Relaxed surfaces of Ti2TcO6 (Pnnm)

Miller indices refer to the conventional cell with roughly a = 4.6 Å, b = 13.8 Å, c = 3.0 Å. A slab's termination, or an adsorbate's site, needn't be the most stable one. Unless it was free, the lattice is the bulk crystal's, which may come from another functional.

A (130) slab (96 O, 16 Tc and 32 Ti atoms), relaxed in r2SCAN:
144
Lattice="5.9479 0 0 0 19.6545 0 0 0 27.192" pbc="T T F"
O 0 6.562 7.349
O 2.974 6.562 7.349
O -0.001 13.107 7.301
O 2.973 13.107 7.3
O 2.972 19.63 7.395
O 5.947 19.63 7.395
Ti 1.487 6.587 8.403
Ti 4.461 6.587 8.403
O 4.461 1.998 8.549
O 1.487 4.562 8.531
O 4.461 4.562 8.531
O 1.487 8.614 8.499
O 4.461 8.614 8.499
O 1.487 11.052 8.521
O 4.46 11.052 8.521
Tc 1.487 13.105 8.468
Tc 4.46 13.105 8.468
Ti 1.484 19.605 8.454
Ti 4.457 19.606 8.453
O 1.487 1.997 8.554
O 1.485 15.144 8.554
O 4.459 15.144 8.554
O 1.485 17.573 8.552
O 4.459 17.574 8.552
Tc 0 3.276 8.817
Tc 2.974 3.276 8.817
Ti 0 9.829 8.836
Ti 2.974 9.828 8.836
Ti 2.973 16.37 8.896
Ti 5.947 16.37 8.896
O 0 6.587 9.883
O 2.974 6.588 9.883
O 0 13.106 9.939
O 2.974 13.106 9.939
O 0 19.619 9.903
O 2.975 19.619 9.903
O 0 9.834 10.644
O 2.974 9.834 10.644
O 0.001 3.291 10.688
O 2.976 3.291 10.688
O 2.973 16.345 10.7
O 5.947 16.345 10.7
Ti 0.001 6.55 11.709
Ti 2.975 6.55 11.709
Tc 0 -0.002 11.811
Tc 2.974 -0.002 11.811
Ti 0 13.105 11.776
Ti 2.974 13.104 11.776
O 1.487 1.333 11.914
O 4.461 1.333 11.915
O 1.488 5.285 11.896
O 4.462 5.285 11.896
O 1.488 7.83 11.915
O 4.462 7.83 11.915
O 1.488 11.835 11.946
O 4.461 11.835 11.946
O 1.487 18.295 11.928
O 4.461 18.294 11.928
O 1.488 14.384 11.953
O 4.461 14.384 11.954
Ti 1.486 3.32 12.078
Ti 4.46 3.32 12.078
Tc 1.487 9.821 12.064
Tc 4.461 9.821 12.064
Ti 1.488 16.347 12.092
Ti 4.462 16.346 12.092
O 0 3.293 13.224
O 2.974 3.293 13.224
O 0.001 9.825 13.316
O 2.975 9.825 13.316
O 0 16.366 13.261
O 2.974 16.366 13.261
O 0 0.011 13.931
O 2.974 0.011 13.931
O 0.001 6.552 13.876
O 2.975 6.552 13.876
O 0 13.083 13.968
O 2.974 13.084 13.968
Ti 1.488 0.03 15.1
Ti 4.462 0.03 15.1
Tc 1.487 6.555 15.128
Tc 4.461 6.555 15.128
Ti 1.486 13.057 15.114
Ti 4.46 13.056 15.114
O 1.488 1.993 15.239
O 4.461 1.993 15.238
O 1.488 4.541 15.246
O 4.461 4.541 15.246
O 1.488 8.546 15.277
O 4.462 8.546 15.277
O 1.488 11.091 15.296
O 4.462 11.092 15.296
O 1.487 15.043 15.278
O 4.461 15.043 15.277
O 1.487 17.736 15.264
O 4.461 17.737 15.264
Ti 0 3.272 15.416
Ti 2.974 3.272 15.416
Tc 0 16.378 15.381
Tc 2.974 16.378 15.381
Ti 0.001 9.827 15.483
Ti 2.975 9.827 15.483
O 2.973 0.031 16.492
O 5.947 0.032 16.492
O 0 6.542 16.548
O 2.974 6.543 16.548
O 0.001 13.085 16.504
O 2.976 13.086 16.503
O 0 3.271 17.253
O 2.974 3.271 17.253
O 0 9.789 17.309
O 2.974 9.789 17.309
O 0 16.412 17.289
O 2.975 16.412 17.289
Ti 2.973 0.006 18.296
Ti 5.947 0.007 18.295
Ti 0 6.548 18.356
Ti 2.974 6.548 18.356
Tc 0 13.101 18.375
Tc 2.974 13.101 18.375
O 1.485 1.233 18.638
O 4.459 1.233 18.638
O 1.487 14.379 18.638
O 4.461 14.378 18.643
O 1.485 18.458 18.64
O 4.459 18.457 18.64
Tc 1.487 3.272 18.724
Tc 4.46 3.272 18.724
O 1.487 5.325 18.671
O 4.46 5.325 18.671
O 1.487 7.762 18.693
O 4.461 7.762 18.693
O 1.487 11.815 18.661
O 4.461 11.815 18.661
Ti 1.484 16.426 18.738
Ti 4.457 16.425 18.739
Ti 1.487 9.789 18.789
Ti 4.461 9.789 18.789
O 0 9.814 19.843
O 2.974 9.814 19.843
O 2.972 16.401 19.797
O 5.947 16.401 19.797
O -0.001 3.269 19.891
O 2.973 3.27 19.892

A (010) slab (24 O, 4 Tc and 8 Ti atoms), relaxed in r2SCAN:
36
Lattice="4.6342 0 0 0 5.9479 0 0 0 28.0917" pbc="T T F"
O 0.617 1.489 7.281
O 0.618 4.463 7.282
Ti 0.124 0.002 8.248
Ti 0.124 2.976 8.249
O 3.611 1.489 9.059
O 3.61 4.463 9.058
O 1.367 0.002 9.625
O 1.367 2.975 9.626
Tc 2.378 1.488 10.554
Tc 2.378 4.463 10.554
O 3.318 0.001 11.472
O 3.317 2.976 11.471
O 0.953 1.487 12.018
O 0.953 4.461 12.018
Ti 0.081 2.966 12.914
Ti 0.081 5.94 12.915
O 3.774 1.487 13.779
O 3.775 4.461 13.78
O 1.457 0 14.313
O 1.457 2.974 14.312
Ti 2.398 1.495 15.177
Ti 2.399 4.469 15.178
O 3.27 0 16.074
O 3.27 2.973 16.074
O 1.001 1.485 16.62
O 1 4.459 16.62
Tc 0.061 2.972 17.538
Tc 0.061 5.947 17.538
O 3.684 1.485 18.466
O 3.684 4.46 18.466
O 1.293 2.972 19.033
O 1.294 5.946 19.033
Ti 2.441 1.485 19.843
Ti 2.441 4.459 19.843
O 2.935 2.972 20.81
O 2.934 5.945 20.811

A (110) slab (72 O, 12 Tc and 24 Ti atoms), relaxed in r2SCAN:
108
Lattice="5.9479 0 0 0 14.6456 0 0 0 31.5718" pbc="T T F"
O 0.003 11.422 7.362
O 2.977 11.422 7.362
Ti 1.491 11.511 8.45
Ti 4.465 11.511 8.45
O 1.49 9.747 9.187
O 4.465 9.747 9.187
O 0.003 12.252 9.62
O 2.976 12.251 9.621
Ti 0.004 8.798 10.111
Ti 2.978 8.801 10.109
O 0.004 5.247 10.181
O 2.978 5.245 10.177
O 1.491 7.608 10.341
O 4.464 7.608 10.341
O 1.488 14.322 10.834
O 4.461 14.322 10.833
Tc 1.492 5.745 11.243
Tc 4.463 5.745 11.242
Tc 0 13.254 11.333
Tc 2.974 13.254 11.334
O 0.004 9.623 11.691
O 2.978 9.624 11.691
O 1.488 11.928 12.004
O 4.464 11.928 12.004
O 1.49 3.925 12.15
O 4.462 3.925 12.149
O 0.004 6.41 12.525
O 2.978 6.409 12.527
Ti 0.002 2.942 12.938
Ti 2.975 2.941 12.942
Ti 1.49 10.351 12.889
Ti 4.464 10.351 12.89
O 1.488 1.758 13.25
O 4.462 1.758 13.25
O 0.013 14.07 13.217
O 2.988 14.07 13.218
O 1.494 8.43 13.739
O 4.466 8.43 13.739
O 0.004 10.782 14.004
O 2.978 10.783 14.004
Ti 0.003 7.303 14.197
Ti 2.977 7.304 14.2
Ti 1.385 0.014 14.339
Ti 4.36 0.015 14.34
O 0.004 3.77 14.583
O 2.978 3.771 14.587
O 1.493 6.126 14.867
O 4.468 6.126 14.867
O 1.49 12.892 15.212
O 4.464 12.893 15.212
O 0.011 0.645 15.441
O 2.985 0.646 15.441
Tc 1.489 4.39 15.786
Tc 4.467 4.39 15.786
Tc 0.002 11.713 15.786
Tc 2.976 11.713 15.786
O 0.011 8.136 16.131
O 2.985 8.134 16.131
O 1.49 10.534 16.36
O 4.464 10.533 16.359
O 1.493 2.654 16.705
O 4.468 2.654 16.705
O 0.004 5.01 16.988
O 2.978 5.009 16.985
Ti 1.385 8.766 17.233
Ti 4.36 8.765 17.232
Ti 0.003 1.477 17.375
Ti 2.977 1.476 17.372
O 0.004 12.644 17.568
O 2.978 12.643 17.568
O 1.494 0.35 17.833
O 4.466 0.35 17.833
O 1.488 7.022 18.322
O 4.462 7.022 18.322
O 0.013 9.356 18.355
O 2.988 9.356 18.354
Ti 0.002 5.838 18.634
Ti 2.975 5.839 18.63
Ti 1.49 13.075 18.682
Ti 4.464 13.075 18.682
O 0.004 2.37 19.046
O 2.978 2.371 19.045
O 1.49 4.855 19.422
O 4.462 4.855 19.422
O 1.488 11.498 19.568
O 4.464 11.498 19.568
O 0.004 13.802 19.881
O 2.978 13.801 19.881
Tc 0 10.171 20.239
Tc 2.974 10.172 20.238
Tc 1.492 3.035 20.329
Tc 4.463 3.035 20.329
O 1.488 9.103 20.738
O 4.461 9.103 20.738
O 1.491 1.172 21.23
O 4.464 1.172 21.23
O 0.004 3.533 21.391
O 2.978 3.535 21.395
Ti 0.004 14.628 21.461
Ti 2.978 14.625 21.462
O 0.003 11.173 21.952
O 2.976 11.174 21.951
O 1.49 13.679 22.385
O 4.465 13.679 22.385
Ti 1.491 11.915 23.122
Ti 4.465 11.915 23.122
O 0.003 12.004 24.21
O 2.977 12.003 24.21
